Relaxed structures from a DFT study of W substituting for Ir at the Σ3 (112)[1-10] symmetric tilt grain boundary in CsCl-type IrAl

They can include metastable forms and reference structures, such as a clean host or a free molecule. Learned potentials proposed many of the starting structures, and made any amorphous part.

A periodic cell (Al80Ir79W), relaxed in r2SCAN with the first 24 atoms held:
160
Lattice="8.4672 5.1851 0 -8.4672 5.1851 0 0 0 24.7844" pbc="T T T"
Ir -2.117 1.778 0
Ir 2.117 1.778 0
Al -6.35 4.373 0
Al -2.117 4.373 0
Al 2.117 4.373 0
Al 6.35 4.373 0
Ir -2.117 6.963 0
Ir 2.117 6.963 0
Al 0 0.901 1.334
Al -4.234 6.087 1.334
Al 0 6.087 1.334
Al 4.234 6.087 1.334
Ir -4.233 3.48 1.367
Ir 0 3.48 1.367
Ir 4.233 3.48 1.367
Ir 0 8.665 1.367
Al 0 0.901 23.45
Ir -4.233 3.48 23.418
Ir 0 3.48 23.418
Ir 4.233 3.48 23.418
Al -4.234 6.087 23.45
Al 0 6.087 23.45
Al 4.234 6.087 23.45
Ir 0 8.665 23.418
Al -2.116 2.597 2.495
Al 2.117 2.596 2.495
Ir -6.351 5.196 2.523
Ir -2.118 5.196 2.523
Ir 2.115 5.197 2.52
Ir 6.35 5.197 2.52
Al -2.117 7.781 2.495
Al 2.116 7.782 2.495
Al -4.234 4.324 3.748
Al 0 4.323 3.746
Al 4.233 4.325 3.744
Al -0.001 9.508 3.746
Ir 0.001 1.726 3.775
Ir -4.234 6.912 3.776
Ir -0.002 6.912 3.775
Ir 4.233 6.914 3.771
Ir -2.115 3.449 4.975
Ir 2.118 3.45 4.971
Al -6.35 6.037 4.97
Al -2.118 6.037 4.97
Al 2.117 6.039 4.964
Al 6.35 6.039 4.964
Ir -2.119 8.635 4.971
Ir 2.114 8.634 4.976
Al 0.004 2.575 6.196
Ir -4.234 5.166 6.197
Ir 0.003 5.166 6.191
Ir 4.233 5.173 6.184
Al -4.234 7.762 6.2
Al -0.005 7.76 6.196
Al 4.234 7.76 6.189
Ir -0.004 10.351 6.191
Ir -2.111 1.706 7.405
Ir 2.117 1.702 7.403
Al -6.36 4.3 7.434
Al -2.107 4.3 7.433
Al 2.124 4.298 7.428
Al 6.343 4.298 7.428
Ir -2.117 6.886 7.404
Ir 2.112 6.89 7.405
Al 0.008 0.824 8.647
Ir -4.233 3.413 8.598
Ir 0.02 3.415 8.612
Ir 4.234 3.429 8.609
Al -0.006 6.009 8.647
Al 4.234 6.012 8.638
Ir -0.02 8.6 8.612
Al -4.233 6.016 8.655
Al -2.113 2.568 9.888
Al 2.137 2.561 9.923
Ir -6.368 5.132 9.859
Ir -2.098 5.133 9.86
Ir 2.116 5.164 9.859
Ir 6.353 5.164 9.859
Al -2.137 7.746 9.923
Al 2.113 7.753 9.888
Ir -0.008 1.695 11.025
Al -4.234 4.238 11.025
Al 4.232 4.259 11.041
Ir 0.008 6.88 11.025
Ir 4.233 6.869 11.02
Al 0.007 4.267 11.056
Al -0.009 9.452 11.056
W -4.235 6.826 11.166
Ir -2.117 3.373 12.389
Ir 2.056 3.439 12.435
Al -6.407 5.981 12.4
Al -2.063 5.982 12.398
Al 2.108 5.989 12.391
Al 6.359 5.989 12.391
Ir -2.072 8.624 12.436
Ir 2.099 8.558 12.389
Al -4.235 4.323 13.67
Al -0.017 4.308 13.731
Al 4.233 4.282 13.718
Al 0.014 9.494 13.731
Ir 0.008 1.727 13.777
Ir -4.234 6.899 13.777
Ir -0.007 6.912 13.775
Ir 4.235 6.903 13.757
Al -2.123 2.6 14.885
Al 2.126 2.606 14.891
Ir -6.336 5.186 14.926
Ir -2.13 5.187 14.925
Ir 2.116 5.189 14.925
Ir 6.352 5.19 14.927
Al -2.125 7.791 14.892
Al 2.124 7.785 14.884
Al 0 0.864 16.142
Al 0.001 6.05 16.141
Al 4.234 6.052 16.137
Ir -4.233 3.464 16.164
Ir -0.003 3.462 16.177
Ir 4.234 3.468 16.188
Al -4.233 6.051 16.165
Ir 0.003 8.646 16.176
Ir -2.117 1.737 17.374
Ir 2.114 1.735 17.378
Al -6.349 4.329 17.361
Al -2.118 4.329 17.361
Al 2.117 4.334 17.361
Al 6.35 4.334 17.361
Ir -2.113 6.92 17.378
Ir 2.117 6.921 17.373
Ir -0.001 0.009 18.592
Al -4.234 2.603 18.585
Al -0.002 2.602 18.592
Al 4.233 2.606 18.593
Ir -4.234 5.194 18.595
Ir 0 5.194 18.592
Ir 4.234 5.199 18.597
Al 0.002 7.787 18.592
Ir -2.118 3.47 19.809
Ir 2.116 3.469 19.81
Al -6.352 6.058 19.821
Al -2.116 6.058 19.821
Al 2.118 6.059 19.82
Al 6.349 6.059 19.82
Ir -2.116 8.654 19.81
Ir 2.117 8.654 19.809
Ir -0.001 1.74 21.009
Al -4.234 4.336 21.043
Al -0.001 4.336 21.041
Al 4.233 4.338 21.041
Ir -4.234 6.926 21.009
Ir 0 6.926 21.009
Ir 4.234 6.928 21.01
Al 0 9.521 21.04
Al -2.117 2.604 22.292
Al 2.116 2.604 22.292
Ir -6.35 5.204 22.262
Ir -2.117 5.204 22.262
Ir 2.117 5.204 22.262
Ir 6.351 5.204 22.262
Al -2.117 7.789 22.292
Al 2.117 7.789 22.292

A periodic cell (Al80Ir79W), relaxed in r2SCAN with the first 24 atoms held:
160
Lattice="8.4672 5.1851 0 -8.4672 5.1851 0 0 0 24.7844" pbc="T T T"
Ir -2.117 1.778 0
Ir 2.117 1.778 0
Al -6.35 4.373 0
Al -2.117 4.373 0
Al 2.117 4.373 0
Al 6.35 4.373 0
Ir -2.117 6.963 0
Ir 2.117 6.963 0
Al 0 0.901 1.334
Al -4.234 6.087 1.334
Al 0 6.087 1.334
Al 4.234 6.087 1.334
Ir -4.233 3.48 1.367
Ir 0 3.48 1.367
Ir 4.233 3.48 1.367
Ir 0 8.665 1.367
Al 0 0.901 23.45
Ir -4.233 3.48 23.418
Ir 0 3.48 23.418
Ir 4.233 3.48 23.418
Al -4.234 6.087 23.45
Al 0 6.087 23.45
Al 4.234 6.087 23.45
Ir 0 8.665 23.418
Al -2.117 2.601 2.493
Al 2.116 2.601 2.494
Ir -6.352 5.2 2.523
Ir -2.118 5.2 2.522
Ir 2.116 5.201 2.523
Ir 6.349 5.201 2.522
Al -2.117 7.786 2.495
Al 2.117 7.786 2.494
Al -4.235 4.331 3.745
Al 0 4.331 3.745
Al 4.233 4.331 3.746
Al -0.001 9.516 3.746
Ir -0.001 1.735 3.775
Ir -4.235 6.92 3.775
Ir 0 6.92 3.775
Ir 4.233 6.92 3.775
Ir -2.117 3.46 4.973
Ir 2.116 3.46 4.976
Al -6.352 6.049 4.967
Al -2.117 6.049 4.963
Al 2.117 6.049 4.967
Al 6.35 6.05 4.965
Ir -2.118 8.646 4.975
Ir 2.116 8.645 4.976
Al 0 2.591 6.195
Al 4.233 2.591 6.195
Ir -4.235 5.184 6.192
Ir 0 5.184 6.192
Ir 4.234 5.184 6.192
Ir 8.466 5.184 6.192
Al 0 7.776 6.196
Al 4.233 7.776 6.194
Ir -2.117 1.726 7.406
Ir 2.115 1.72 7.411
Al -6.352 4.319 7.429
Al -2.117 4.315 7.42
Al 2.117 4.319 7.429
Al 6.35 4.323 7.431
Ir -2.117 6.906 7.405
Ir 2.119 6.905 7.41
Ir -4.239 3.445 8.607
Ir 0.005 3.444 8.607
Ir 4.229 3.447 8.603
Al -4.243 6.033 8.648
Al 0.011 6.033 8.647
Ir 0.004 8.631 8.603
Al -0.005 0.852 8.652
Al 4.239 6.037 8.652
Ir -2.116 5.153 9.84
Al -2.117 2.58 9.896
Al 2.124 2.577 9.904
Ir -6.366 5.162 9.871
Ir 2.134 5.163 9.872
Ir 6.351 5.182 9.865
Al -2.118 7.775 9.855
Al 2.109 7.762 9.904
Ir 0.005 1.728 11.028
Ir -4.219 6.901 11.004
Ir -0.017 6.902 11.003
Ir 4.227 6.913 11.028
Al -4.232 4.305 11.054
Al -0.004 4.305 11.054
Al 4.226 4.299 11.081
Al 0.007 9.485 11.079
Ir -2.126 3.387 12.392
Ir 2.043 3.405 12.392
Al -2.12 5.937 12.393
Al 6.349 5.947 12.393
Al -6.313 6.006 12.393
Al 2.078 6.006 12.393
W -2.12 8.508 12.392
Ir 2.174 8.592 12.392
Al -4.232 4.303 13.732
Al -0.004 4.304 13.733
Al 4.227 4.297 13.705
Al 0.007 9.484 13.707
Ir 0.007 1.727 13.757
Ir -4.218 6.9 13.782
Ir -0.016 6.901 13.782
Ir 4.228 6.911 13.757
Al -2.116 2.579 14.889
Al 2.125 2.577 14.881
Ir -6.366 5.162 14.914
Ir -2.116 5.152 14.945
Ir 2.134 5.162 14.913
Ir 6.351 5.182 14.921
Al -2.117 7.775 14.93
Al 2.109 7.762 14.881
Al -0.005 0.851 16.134
Al -4.242 6.033 16.138
Al 0.011 6.033 16.138
Al 4.24 6.036 16.133
Ir -4.239 3.444 16.178
Ir 0.006 3.444 16.178
Ir 4.229 3.446 16.182
Ir 0.004 8.631 16.182
Ir -2.117 1.725 17.379
Ir 2.115 1.719 17.375
Al -6.352 4.318 17.357
Al -2.116 4.314 17.365
Al 2.118 4.319 17.356
Al 6.351 4.323 17.354
Ir -2.117 6.905 17.38
Ir 2.119 6.905 17.375
Al 0 2.591 18.59
Ir -4.235 5.184 18.593
Ir 0.001 5.184 18.593
Ir 4.234 5.184 18.593
Al -4.234 7.776 18.59
Al 0 7.776 18.589
Al 4.234 7.776 18.59
Ir -0.001 10.368 18.593
Ir -2.117 3.46 19.812
Ir 2.117 3.46 19.808
Al -6.351 6.049 19.818
Al -2.117 6.048 19.822
Al 2.118 6.048 19.818
Al 6.35 6.049 19.819
Ir -2.117 8.645 19.81
Ir 2.116 8.645 19.808
Ir 0 1.734 21.01
Al -4.234 4.331 21.04
Al 0 4.33 21.04
Al 4.233 4.33 21.039
Ir -4.234 6.92 21.01
Ir 0 6.919 21.009
Ir 4.233 6.92 21.01
Al -0.001 9.515 21.039
Al -2.116 2.6 22.291
Al 2.117 2.6 22.29
Ir -6.35 5.2 22.262
Ir -2.117 5.2 22.262
Ir 2.117 5.2 22.262
Ir 6.351 5.201 22.262
Al -2.117 7.786 22.29
Al 2.117 7.785 22.29

A periodic cell (Al80Ir79W), relaxed in r2SCAN with the first 24 atoms held:
160
Lattice="8.4672 5.1851 0 -8.4672 5.1851 0 0 0 24.7844" pbc="T T T"
Ir -2.117 1.778 0
Ir 2.117 1.778 0
Al -6.35 4.373 0
Al -2.117 4.373 0
Al 2.117 4.373 0
Al 6.35 4.373 0
Ir -2.117 6.963 0
Ir 2.117 6.963 0
Al 0 0.901 1.334
Al -4.234 6.087 1.334
Al 0 6.087 1.334
Al 4.234 6.087 1.334
Ir -4.233 3.48 1.367
Ir 0 3.48 1.367
Ir 4.233 3.48 1.367
Ir 0 8.665 1.367
Al 0 0.901 23.45
Ir -4.233 3.48 23.418
Ir 0 3.48 23.418
Ir 4.233 3.48 23.418
Al -4.234 6.087 23.45
Al 0 6.087 23.45
Al 4.234 6.087 23.45
Ir 0 8.665 23.418
Al -2.117 2.6 2.494
Al 2.116 2.598 2.496
Ir -6.352 5.197 2.522
Ir -2.118 5.202 2.516
Ir 2.117 5.197 2.521
Ir 6.349 5.198 2.523
Al -2.117 7.785 2.5
Al 2.117 7.782 2.496
Al -4.234 4.329 3.745
Al -0.001 4.33 3.745
Al 4.234 4.326 3.749
Al -0.003 9.511 3.75
Ir -0.003 1.732 3.769
Ir -4.237 6.916 3.775
Ir 0.001 6.916 3.774
Ir 4.235 6.917 3.769
Ir -2.118 3.467 4.957
Ir 2.111 3.451 4.971
Al -6.356 6.041 4.968
Al -2.118 6.047 4.965
Al 2.121 6.041 4.967
Al 6.35 6.048 4.973
Ir -2.118 8.639 4.982
Ir 2.121 8.635 4.971
Al -0.011 2.583 6.196
Ir -4.239 5.176 6.189
Ir 0.003 5.176 6.189
Ir 4.231 5.171 6.183
Al -4.24 7.768 6.202
Al 0.006 7.767 6.202
Al 4.243 7.768 6.196
Ir 0 10.356 6.183
Ir -2.118 1.736 7.383
Ir 2.095 1.703 7.403
Al -6.355 4.305 7.426
Al -2.117 4.307 7.422
Al 2.121 4.306 7.427
Ir -2.117 6.891 7.402
Ir 2.137 6.888 7.403
Al 6.35 4.318 7.455
Ir 4.2 3.414 8.604
Ir -4.24 3.454 8.611
Ir 0.006 3.454 8.611
Al -4.239 6.037 8.643
Al 0.005 6.037 8.643
Ir 0.033 8.599 8.603
Al -0.013 0.845 8.657
Al 4.247 6.03 8.659
Al -2.118 2.578 9.905
Al 2.123 2.588 9.894
Ir -6.343 5.175 9.867
Ir -2.117 5.171 9.863
Ir 2.109 5.176 9.868
W 6.35 5.177 9.901
Al -2.116 7.776 9.895
Al 2.108 7.774 9.895
Ir 0.047 1.753 11.045
Ir -4.235 6.878 11.039
Ir 0 6.877 11.04
Ir 4.184 6.94 11.047
Al -4.241 4.29 11.054
Al 0.003 4.287 11.055
Al 4.232 4.287 11.056
Al -0.003 9.47 11.056
Ir -2.126 3.421 12.406
Ir 2.143 3.419 12.413
Al -6.349 6.005 12.391
Al -2.118 5.986 12.392
Al 2.112 6.005 12.392
Al 6.35 5.985 12.377
Ir -2.125 8.536 12.441
Ir 2.074 8.603 12.414
Al -4.238 4.284 13.725
Al 0.002 4.286 13.725
Al 4.248 4.285 13.727
Al -0.018 9.471 13.727
Ir -0.005 1.706 13.756
Ir -4.229 6.889 13.772
Ir -0.005 6.89 13.772
Ir 4.239 6.888 13.756
Al -2.117 2.589 14.884
Al 2.116 2.587 14.886
Ir -6.356 5.174 14.921
Ir -2.116 5.17 14.933
Ir 2.121 5.174 14.922
Ir 6.351 5.18 14.927
Al -2.117 7.769 14.909
Al 2.118 7.771 14.885
Al 0 0.858 16.14
Al -4.235 6.038 16.143
Al 0.002 6.039 16.143
Al 4.234 6.043 16.14
Ir -4.235 3.452 16.174
Ir 0.001 3.452 16.174
Ir 4.233 3.451 16.177
Ir 0 8.636 16.177
Ir -2.117 1.729 17.377
Ir 2.116 1.727 17.373
Al -6.35 4.324 17.359
Al -2.117 4.322 17.363
Al 2.116 4.323 17.36
Al 6.35 4.324 17.362
Ir -2.117 6.912 17.38
Ir 2.117 6.912 17.374
Ir 0 0.003 18.592
Al -4.234 2.595 18.59
Al 0 2.595 18.59
Al 4.233 2.595 18.592
Ir -4.235 5.188 18.593
Ir 0.001 5.188 18.593
Ir 4.233 5.188 18.591
Al 0 7.78 18.592
Ir -2.117 3.464 19.811
Ir 2.116 3.463 19.808
Al -6.351 6.052 19.82
Al -2.117 6.052 19.822
Al 2.117 6.052 19.82
Al 6.35 6.053 19.82
Ir -2.117 8.649 19.811
Ir 2.116 8.648 19.809
Ir 0 1.737 21.009
Al -4.234 4.333 21.041
Al -0.001 4.332 21.041
Al 4.233 4.333 21.04
Ir -4.234 6.922 21.009
Ir 0 6.922 21.009
Ir 4.233 6.922 21.008
Al -0.001 9.518 21.04
Al -2.117 2.602 22.292
Al 2.117 2.602 22.291
Ir -6.35 5.201 22.262
Ir -2.117 5.202 22.262
Ir 2.117 5.202 22.262
Ir 6.35 5.202 22.262
Al -2.117 7.787 22.292
Al 2.117 7.787 22.291

A slab (Al80Ir79W), relaxed in r2SCAN with the first 24 atoms held:
160
Lattice="8.4672 5.1851 0 -8.4672 5.1851 0 0 0 36.31" pbc="T T F"
Al -0.002 0.932 17.431
Ir -4.236 3.514 17.407
Ir -0.002 3.514 17.407
Ir 4.231 3.514 17.407
Al -4.236 6.117 17.431
Al -0.002 6.117 17.431
Al 4.231 6.117 17.431
Ir -0.002 8.699 17.407
Ir -2.119 1.817 18.763
Ir 2.114 1.817 18.763
Al -6.353 4.407 18.77
Al -2.119 4.407 18.77
Al 2.114 4.407 18.77
Al 6.348 4.407 18.77
Ir -2.119 7.002 18.763
Ir 2.114 7.002 18.763
Al -0.002 0.924 20.101
Ir -4.236 3.503 20.126
Ir -0.002 3.503 20.126
Ir 4.231 3.503 20.126
Al -4.236 6.109 20.101
Al -0.002 6.109 20.101
Al 4.231 6.109 20.101
Ir -0.002 8.688 20.126
Al -6.35 5.965 6.5
Al -2.116 5.965 6.5
Al 2.117 5.965 6.499
Al 6.351 5.965 6.5
Ir -2.118 3.369 6.651
Ir 2.116 3.369 6.651
Ir -2.118 8.554 6.651
Ir 2.116 8.554 6.651
Al -4.236 4.298 7.505
Al -0.002 4.298 7.505
Al 4.231 4.298 7.505
Al -0.002 9.483 7.505
Ir 0 1.657 7.675
Ir -4.234 6.842 7.676
Ir 0 6.842 7.676
Ir 4.234 6.842 7.676
Al -2.12 2.574 8.923
Al 2.114 2.574 8.923
Al -2.12 7.759 8.923
Al 2.114 7.759 8.923
Ir -6.354 5.171 8.963
Ir -2.121 5.171 8.963
Ir 2.113 5.171 8.963
Ir 6.347 5.171 8.963
Al -0.004 0.876 10.071
Al -4.237 6.061 10.071
Al -0.004 6.061 10.071
Al 4.23 6.061 10.071
Ir -4.238 3.474 10.155
Ir -0.004 3.474 10.155
Ir 4.229 3.474 10.155
Ir -0.004 8.659 10.155
Al -6.354 4.332 11.349
Al -2.12 4.332 11.349
Al 2.114 4.332 11.349
Al 6.347 4.332 11.349
Ir -2.121 1.737 11.372
Ir 2.113 1.737 11.372
Ir -2.121 6.922 11.372
Ir 2.113 6.922 11.372
Ir -0.004 0.03 12.587
Al -4.237 2.619 12.553
Al -0.003 2.619 12.553
Al 4.23 2.619 12.553
Ir -4.238 5.215 12.587
Ir -0.004 5.215 12.587
Ir 4.229 5.215 12.587
Al -0.003 7.804 12.553
Ir -2.12 3.487 13.798
Ir 2.113 3.487 13.798
Al -6.354 6.077 13.802
Al -2.12 6.077 13.802
Al 2.113 6.077 13.802
Al 6.347 6.077 13.802
Ir -2.12 8.672 13.798
Ir 2.113 8.672 13.798
Ir -0.003 1.77 14.999
Al -4.237 4.363 15.017
Al -0.003 4.363 15.018
Al 4.23 4.363 15.018
Ir -4.237 6.955 14.999
Ir -0.003 6.955 14.999
Ir 4.23 6.955 14.999
Al -0.003 9.548 15.018
Ir -6.353 5.231 16.248
Ir -2.12 5.231 16.248
Ir 2.114 5.231 16.248
Ir 6.348 5.231 16.248
Al -2.119 2.633 16.272
Al 2.114 2.633 16.272
Al -2.119 7.818 16.271
Al 2.114 7.818 16.272
Al -2.12 2.628 21.271
Al 2.114 2.628 21.268
Ir -6.353 5.229 21.278
Ir -2.119 5.225 21.288
Ir 2.114 5.228 21.278
Ir 6.348 5.23 21.279
Al -2.12 7.813 21.271
Al 2.115 7.812 21.268
Ir -0.004 1.758 22.535
Al -4.237 4.351 22.513
Al -0.004 4.352 22.514
Al 4.231 4.35 22.504
Ir -4.236 6.941 22.536
Ir -0.004 6.941 22.536
Ir 4.231 6.944 22.534
Al -0.005 9.535 22.504
Ir -2.121 3.485 23.746
Ir 2.113 3.488 23.725
Al -6.351 6.071 23.737
Al 2.11 6.071 23.737
Ir -2.122 8.68 23.725
Ir 2.112 8.673 23.725
Al -2.12 6.079 23.757
Al 6.347 6.078 23.755
Ir -0.004 0.004 24.928
Ir -4.236 5.191 24.949
Ir -0.006 5.19 24.95
Ir 4.228 5.191 24.928
Al -4.232 2.607 24.97
Al -0.01 2.607 24.97
Al 4.242 2.611 24.971
Al -0.017 7.796 24.971
Ir 2.128 1.746 26.146
Ir 2.095 6.932 26.147
Ir -2.122 1.72 26.197
Al -6.362 4.327 26.234
Al -2.121 4.334 26.249
Al 2.12 4.327 26.233
Ir -2.122 6.946 26.164
Al 6.345 4.351 26.28
Al 0.054 0.842 27.313
Al 4.172 6.028 27.314
Ir -4.258 3.439 27.37
Ir 0.016 3.438 27.369
Ir 4.257 3.46 27.373
Al -4.234 6.041 27.379
Al -0.007 6.042 27.38
Ir -0.036 8.646 27.374
Ir -6.351 5.093 28.64
Ir 2.11 5.091 28.639
Ir -2.119 5.175 28.629
Al 2.108 2.527 28.742
Al 2.116 7.711 28.739
Al -2.123 2.781 28.87
W 6.348 5.388 28.88
Al -2.122 7.824 28.886
Ir -0.072 1.475 29.624
Ir 4.296 6.66 29.626
Ir -4.26 6.809 29.662
Ir 0.017 6.809 29.663
Al -4.231 4.244 29.819
Al -0.01 4.241 29.819
Al 4.082 4.114 29.917
Al 0.148 9.3 29.917

A slab (Al80Ir79W), relaxed in r2SCAN with the first 24 atoms held:
160
Lattice="8.4672 5.1851 0 -8.4672 5.1851 0 0 0 36.31" pbc="T T F"
Al -0.002 0.932 17.431
Ir -4.236 3.514 17.407
Ir -0.002 3.514 17.407
Ir 4.231 3.514 17.407
Al -4.236 6.117 17.431
Al -0.002 6.117 17.431
Al 4.231 6.117 17.431
Ir -0.002 8.699 17.407
Ir -2.119 1.817 18.763
Ir 2.114 1.817 18.763
Al -6.353 4.407 18.77
Al -2.119 4.407 18.77
Al 2.114 4.407 18.77
Al 6.348 4.407 18.77
Ir -2.119 7.002 18.763
Ir 2.114 7.002 18.763
Al -0.002 0.924 20.101
Ir -4.236 3.503 20.126
Ir -0.002 3.503 20.126
Ir 4.231 3.503 20.126
Al -4.236 6.109 20.101
Al -0.002 6.109 20.101
Al 4.231 6.109 20.101
Ir -0.002 8.688 20.126
Al -6.35 5.965 6.5
Al -2.117 5.965 6.5
Al 2.117 5.965 6.5
Al 6.351 5.965 6.5
Ir -2.118 3.369 6.652
Ir 2.115 3.369 6.652
Ir -2.118 8.555 6.652
Ir 2.115 8.555 6.652
Al -4.236 4.299 7.505
Al -0.003 4.299 7.505
Al 4.231 4.299 7.505
Al -0.003 9.484 7.505
Ir 0 1.657 7.676
Ir -4.234 6.842 7.676
Ir 0 6.842 7.676
Ir 4.233 6.843 7.676
Al -2.12 2.575 8.923
Al 2.114 2.575 8.923
Al -2.12 7.76 8.923
Al 2.114 7.76 8.923
Ir -6.354 5.171 8.963
Ir -2.121 5.171 8.963
Ir 2.113 5.171 8.963
Ir 6.346 5.171 8.963
Al -0.004 0.876 10.071
Al -4.237 6.061 10.071
Al -0.004 6.061 10.071
Al 4.23 6.061 10.071
Ir -4.238 3.474 10.155
Ir -0.004 3.474 10.155
Ir 4.229 3.474 10.155
Ir -0.004 8.659 10.155
Al -6.354 4.333 11.349
Al -2.12 4.333 11.349
Al 2.113 4.333 11.349
Al 6.347 4.333 11.349
Ir -2.121 1.738 11.372
Ir 2.112 1.738 11.372
Ir -2.121 6.923 11.372
Ir 2.112 6.923 11.372
Ir -0.004 0.031 12.587
Al -4.237 2.62 12.553
Al -0.004 2.62 12.553
Al 4.23 2.62 12.553
Ir -4.238 5.216 12.587
Ir -0.005 5.216 12.587
Ir 4.229 5.216 12.587
Al -0.004 7.805 12.553
Ir -2.121 3.487 13.798
Ir 2.113 3.487 13.798
Al -6.354 6.077 13.802
Al -2.12 6.077 13.802
Al 2.113 6.077 13.802
Al 6.347 6.077 13.802
Ir -2.121 8.672 13.798
Ir 2.113 8.672 13.798
Ir -0.003 1.771 14.999
Al -4.237 4.363 15.018
Al -0.003 4.363 15.018
Al 4.23 4.363 15.018
Ir -4.237 6.956 14.999
Ir -0.004 6.956 14.999
Ir 4.23 6.955 14.999
Al -0.003 9.548 15.018
Ir -6.353 5.231 16.248
Ir -2.12 5.231 16.248
Ir 2.114 5.231 16.248
Ir 6.348 5.231 16.248
Al -2.12 2.633 16.271
Al 2.114 2.633 16.272
Al -2.119 7.818 16.272
Al 2.114 7.818 16.271
Al -2.118 2.626 21.266
Al 2.114 2.627 21.271
Ir -6.355 5.229 21.277
Ir -2.118 5.229 21.276
Ir 2.116 5.226 21.282
Ir 6.346 5.226 21.282
Al -2.12 7.812 21.271
Al 2.113 7.81 21.267
Ir -0.006 1.754 22.534
Al -4.237 4.346 22.492
Al 4.23 4.349 22.523
Al -0.002 4.351 22.515
Ir -4.237 6.941 22.536
Ir -0.001 6.939 22.534
Ir 4.23 6.934 22.534
Al -0.006 9.536 22.515
Ir -2.12 3.486 23.715
Ir 2.111 3.488 23.725
Al -6.361 6.074 23.749
Al -2.113 6.074 23.748
Ir -2.12 8.673 23.726
Ir 2.111 8.671 23.716
Al 2.12 6.068 23.755
Al 6.34 6.069 23.754
Ir -4.238 5.17 24.902
Ir -0.01 0.007 24.95
Al -0.009 2.606 24.971
Al 4.23 2.597 24.987
Ir 0.001 5.192 24.951
Ir 4.23 5.165 24.992
Al 0.001 7.791 24.971
Al 4.23 7.769 24.95
Ir 2.105 1.768 26.148
Ir -2.114 6.952 26.149
Ir -2.122 1.758 26.159
Al -6.363 4.349 26.223
Al -2.112 4.347 26.222
Ir 2.113 6.944 26.16
Al 2.101 4.337 26.25
Al 6.357 4.336 26.253
Ir -4.238 3.423 27.33
Al -4.237 5.892 27.278
Al 0.001 0.873 27.404
Ir -0.028 3.467 27.365
Al 4.231 6.027 27.422
Al -0.007 6.059 27.405
Ir 0.02 8.653 27.365
W 4.227 3.289 27.612
Ir 2.102 5.145 28.631
Ir 6.362 5.144 28.635
Ir -6.334 5.154 28.643
Ir -2.135 5.154 28.642
Al -2.14 2.612 28.79
Al 2.134 7.795 28.792
Al 1.961 2.622 28.922
Al -1.965 7.807 28.914
Ir -4.233 6.987 29.492
Ir -0.084 1.66 29.701
Ir 0.078 6.844 29.703
Ir 4.233 6.888 29.687
Al -4.233 4.282 29.758
Al -0.046 4.277 29.845
Al 0.045 9.461 29.843
Al 4.233 4.419 29.956
